Relaxed crystal structures

As2Te2Se (R-3m), relaxed in r2SCAN+rVV10:
{"group": "R-3m", "cell": {"a": 3.954, "c": 29.543}, "sites": [["Se", "3a", 0, 0, 0], ["As", "6c", 0, 0, 0.3898], ["Te", "6c", 0, 0, 0.2221]]}

As2Te2Se (R-3m), relaxed in rev-vdW-DF2:
{"group": "R-3m", "cell": {"a": 3.981, "c": 29.15}, "sites": [["Se", "3a", 0, 0, 0], ["As", "6c", 0, 0, 0.3908], ["Te", "6c", 0, 0, 0.2197]]}

As2Te2Se (P21/c), relaxed in r2SCAN+rVV10:
{"group": "P2_1/n", "cell": {"a": 12.756, "b": 10.332, "c": 4.416, "beta": 89.37}, "sites": [["As", "4e", 0.2739, 0.1984, 0.881], ["As", "4e", 0.4955, 0.3259, 0.3942], ["Se", "4e", 0.4088, 0.1275, 0.5254], ["Te", "4e", 0.3499, 0.4231, 0.0323], ["Te", "4e", 0.128, 0.3078, 0.5392]]}

As2Te2Se (P21/c), relaxed in r2SCAN+rVV10:
{"group": "P2_1/c", "cell": {"a": 4.515, "b": 10.141, "c": 13.464, "beta": 107.11}, "sites": [["As", "4e", 0.0808, 0.1156, 0.2884], ["As", "4e", 0.3021, 0.6594, 0.9689], ["Se", "4e", 0.1591, 0.079, 0.6628], ["Te", "4e", 0.0513, 0.7012, 0.5881], ["Te", "4e", 0.4107, 0.6243, 0.3764]]}

As2Te2Se (P21/c), relaxed in r2SCAN+rVV10:
{"group": "P2_1/c", "cell": {"a": 4.505, "b": 10.293, "c": 13.194, "beta": 107.29}, "sites": [["As", "4e", 0.0641, 0.1315, 0.2877], ["As", "4e", 0.301, 0.6663, 0.9864], ["Te", "4e", 0.1961, 0.0836, 0.6646], ["Se", "4e", 0.0718, 0.7062, 0.5976], ["Te", "4e", 0.4089, 0.6238, 0.3861]]}

As2Te2Se (P21/c), relaxed in r2SCAN+rVV10:
{"group": "P2_1/c", "cell": {"a": 4.59, "b": 10.06, "c": 13.198, "beta": 108.04}, "sites": [["As", "4e", 0.0642, 0.137, 0.2765], ["As", "4e", 0.307, 0.6688, 0.9793], ["Te", "4e", 0.1918, 0.0772, 0.6661], ["Te", "4e", 0.049, 0.6842, 0.5934], ["Se", "4e", 0.3872, 0.6372, 0.3787]]}

As2Te2Se (P21/c), relaxed in r2SCAN+D4:
{"group": "P2_1/c", "cell": {"a": 4.656, "b": 10.102, "c": 13.175, "beta": 107.93}, "sites": [["As", "4e", 0.0621, 0.1351, 0.2767], ["As", "4e", 0.2989, 0.6689, 0.9781], ["Te", "4e", 0.1919, 0.0773, 0.6665], ["Te", "4e", 0.0432, 0.6861, 0.5925], ["Se", "4e", 0.3824, 0.6385, 0.3781]]}

Ge2As2Se (Cmc21), relaxed in r2SCAN+rVV10:
{"group": "Cmc2_1", "cell": {"a": 11.38, "b": 6.683, "c": 6.374}, "sites": [["Ge", "8b", 0.1693, 0.1531, 0.28], ["As", "8b", 0.1468, 0.1939, 0.6628], ["Se", "4a", 0, 0.3201, 0.1392]]}

As2Te2Se (P21), relaxed in r2SCAN+rVV10:
{"group": "P2_1", "cell": {"a": 4.552, "b": 10.117, "c": 13.295, "beta": 107.49}, "sites": [["As", "2a", 0.0689, 0.126, 0.0264], ["As", "2a", 0.9229, 0.8759, 0.4628], ["As", "2a", 0.3035, 0.6507, 0.724], ["As", "2a", 0.6924, 0.3229, 0.7755], ["Te", "2a", 0.0394, 0.6862, 0.3413], ["Te", "2a", 0.9381, 0.2983, 0.158], ["Se", "2a", 0.157, 0.0693, 0.4086], ["Te", "2a", 0.8069, 0.9121, 0.0796], ["Se", "2a", 0.3816, 0.6276, 0.1273], ["Te", "2a", 0.5841, 0.3677, 0.3704]]}

As2Te2Se (P21), relaxed in rev-vdW-DF2:
{"group": "P2_1", "cell": {"a": 4.431, "b": 10.057, "c": 13.415, "beta": 107.49}, "sites": [["As", "2a", 0.0783, 0.126, 0.0247], ["As", "2a", 0.9202, 0.8679, 0.4663], ["As", "2a", 0.3199, 0.6419, 0.7267], ["As", "2a", 0.667, 0.3165, 0.7713], ["Te", "2a", 0.0445, 0.6758, 0.3439], ["Te", "2a", 0.9252, 0.2976, 0.1558], ["Se", "2a", 0.1617, 0.0656, 0.4097], ["Te", "2a", 0.8084, 0.9064, 0.0813], ["Se", "2a", 0.3938, 0.6174, 0.1286], ["Te", "2a", 0.5639, 0.3643, 0.3672]]}
